Relaxed surfaces of AuAlO2 (P63/mmc)

Miller indices refer to the conventional cell with roughly a = 2.9 Å, c = 12.2 Å. A slab's termination, or an adsorbate's site, needn't be the most stable one. Unless it was free, the lattice is the bulk crystal's, which may come from another functional.

A (10-10) slab (10 Al, 10 Au and 20 O atoms), relaxed in r2SCAN:
40
Lattice="2.9 0 0 0 12.2247 0 0 0 25.9403" pbc="T T F"
Au 0 9.169 7.033
O 0 7.073 7.171
O 0 11.264 7.171
Al 1.45 6.336 7.992
Al 1.45 12.001 7.992
O 0 0.938 8.691
Au 0 3.056 8.657
O 0 5.174 8.691
Au 1.45 9.169 9.639
O 1.45 7.053 9.688
O 1.45 11.284 9.688
Al 0 0.034 10.462
Al 0 6.079 10.462
O 1.45 0.963 11.281
Au 1.45 3.056 11.258
O 1.45 5.149 11.281
O 0 7.042 12.136
Au 0 9.169 12.148
O 0 11.295 12.136
Al 1.45 0 12.97
Al 1.45 6.112 12.97
O 0 0.929 13.804
Au 0 3.056 13.793
O 0 5.183 13.804
O 1.45 7.075 14.659
Au 1.45 9.169 14.683
O 1.45 11.262 14.659
Al 0 6.146 15.478
Al 0 12.191 15.478
O 1.45 0.941 16.252
Au 1.45 3.056 16.301
O 1.45 5.171 16.252
O 0 7.05 17.249
O 0 11.287 17.249
Au 0 9.169 17.283
Al 1.45 0.224 17.948
Al 1.45 5.889 17.948
O 0 0.96 18.769
O 0 5.152 18.769
Au 0 3.056 18.907

A (20-21) slab (18 Al, 18 Au and 36 O atoms), relaxed in r2SCAN with the first 29 atoms held:
72
Lattice="2.9 0 0 1.45 24.578 0 0 0 26.5035" pbc="T T F"
Al 2.9 11.647 10.969
O 1.45 4.544 11.081
Au 1.45 20.853 11.073
O 1.45 22.956 11.289
Al 2.9 17.728 11.594
O 1.45 12.5 11.899
O 2.9 6.334 12.107
Au 1.45 14.602 12.114
Al 2.9 23.808 12.219
Au 2.9 8.436 12.323
O 1.45 16.705 12.33
O 2.9 10.539 12.539
Al 1.45 5.31 12.843
O 2.9 0.082 13.148
Au 2.9 2.185 13.364
O 2.9 18.494 13.356
Al 1.45 11.391 13.468
O 2.9 4.287 13.58
Au 2.9 20.597 13.572
O 2.9 22.699 13.788
Al 1.45 17.471 14.092
O 2.9 12.243 14.397
O 1.45 6.077 14.605
Au 2.9 14.345 14.613
Al 1.45 23.551 14.717
Au 1.45 8.18 14.821
O 2.9 16.448 14.829
O 1.45 10.282 15.037
Al 2.9 5.054 15.342
O 2.9 6.983 7.208
Au 2.9 9.018 7.246
O 2.9 11.082 7.58
Al 1.45 6.07 7.98
Au 2.9 1.986 8.37
O 2.9 19.084 8.441
O 2.9 4.973 8.538
Al 1.45 11.73 8.481
Au 2.9 21.189 8.507
O 2.9 23.233 8.833
Al 1.45 18.24 9.162
O 2.9 12.79 9.308
Au 2.9 14.899 9.513
O 1.45 6.681 9.745
O 2.9 17.011 9.728
Al 1.45 23.973 9.685
Au 1.45 8.727 9.856
O 1.45 10.805 10.076
Al 2.9 5.556 10.315
O 1.45 0.336 10.653
Au 1.45 2.443 10.786
O 1.45 18.759 10.929
O 2.9 24.417 15.596
Au 1.45 1.927 15.853
O 1.45 4.02 16.02
Al 2.9 11.103 16.006
O 1.45 18.234 15.967
Au 1.45 20.335 16.181
O 1.45 22.445 16.386
Al 2.9 17.02 16.563
O 1.45 12.025 16.886
O 2.9 5.783 17.2
Au 1.45 14.105 17.202
Al 2.9 23.514 17.201
O 1.45 16.192 17.298
Au 2.9 7.9 17.361
O 2.9 9.935 17.49
Al 1.45 4.578 17.777
O 1.45 24.174 18.094
Au 2.9 1.656 18.448
O 2.9 3.74 18.513
Al 1.45 11.092 18.554
O 2.9 11.524 19.374

A (21-30) slab (22 Al, 22 Au and 44 O atoms), relaxed in r2SCAN:
88
Lattice="7.6727 0 0 0 12.2247 0 0 0 24.3454" pbc="T T F"
Au 0.654 9.169 7.048
O 0.679 7.026 7.145
O 0.679 11.311 7.145
Au 3.64 3.056 7.609
Al 2.099 0.02 7.696
O 3.592 0.958 7.675
O 3.592 5.155 7.675
Al 2.099 6.092 7.696
Au 5.523 9.169 7.983
O 5.558 7.111 8.091
O 5.558 11.226 8.091
Al 7.146 6.366 8.432
Al 7.146 11.971 8.432
O 0.963 0.96 8.73
Au 0.983 3.056 8.655
O 0.963 5.153 8.73
Au 2.78 9.169 8.983
O 2.753 7.071 9.065
O 2.753 11.267 9.065
Al 4.416 0.005 9.184
Al 4.416 6.107 9.184
O 6.029 0.937 9.539
Au 5.982 3.056 9.498
O 6.029 5.175 9.539
O 0.043 7.08 10.025
Au 0.038 9.169 9.993
O 0.043 11.257 10.025
Al 1.652 0.019 10.359
Al 1.652 6.093 10.359
O 3.281 0.95 10.571
Au 3.271 3.056 10.557
O 3.281 5.162 10.571
O 4.936 7.045 10.89
Au 4.947 9.169 10.895
O 4.936 11.292 10.89
Al 6.557 0.01 11.2
Al 6.557 6.103 11.2
O 0.532 0.947 11.55
Au 0.529 3.056 11.524
O 0.532 5.165 11.55
O 2.199 7.055 11.892
Au 2.216 9.169 11.901
O 2.199 11.282 11.892
Al 3.836 0 12.173
Al 3.836 6.112 12.173
Au 5.457 3.056 12.445
O 5.473 0.942 12.453
O 5.473 5.17 12.453
O 7.141 7.06 12.796
Au 7.144 9.169 12.822
O 7.141 11.277 12.796
Al 1.115 6.122 13.146
Al 1.115 12.215 13.146
O 2.737 0.933 13.456
Au 2.726 3.056 13.45
O 2.737 5.179 13.456
O 4.392 7.063 13.775
Au 4.401 9.169 13.788
O 4.392 11.274 13.775
Al 6.02 6.131 13.986
Al 6.02 12.206 13.986
O 7.63 0.968 14.32
O 7.63 5.145 14.32
Au 7.635 3.056 14.352
O 1.644 7.05 14.807
Au 1.691 9.169 14.848
O 1.644 11.287 14.807
Al 3.257 6.118 15.162
Al 3.257 12.219 15.162
O 4.919 0.958 15.28
O 4.919 5.154 15.28
Au 4.893 3.056 15.362
O 6.71 7.072 15.615
O 6.71 11.265 15.615
Au 6.689 9.169 15.69
Al 0.527 0.254 15.914
Al 0.527 5.859 15.914
O 2.115 0.998 16.254
O 2.115 5.114 16.254
Au 2.15 3.056 16.362
Al 5.573 6.133 16.649
Al 5.573 12.204 16.649
O 4.08 7.07 16.67
Au 4.033 9.169 16.736
O 4.08 11.267 16.67
O 6.994 0.913 17.2
O 6.994 5.199 17.2
Au 7.019 3.056 17.298
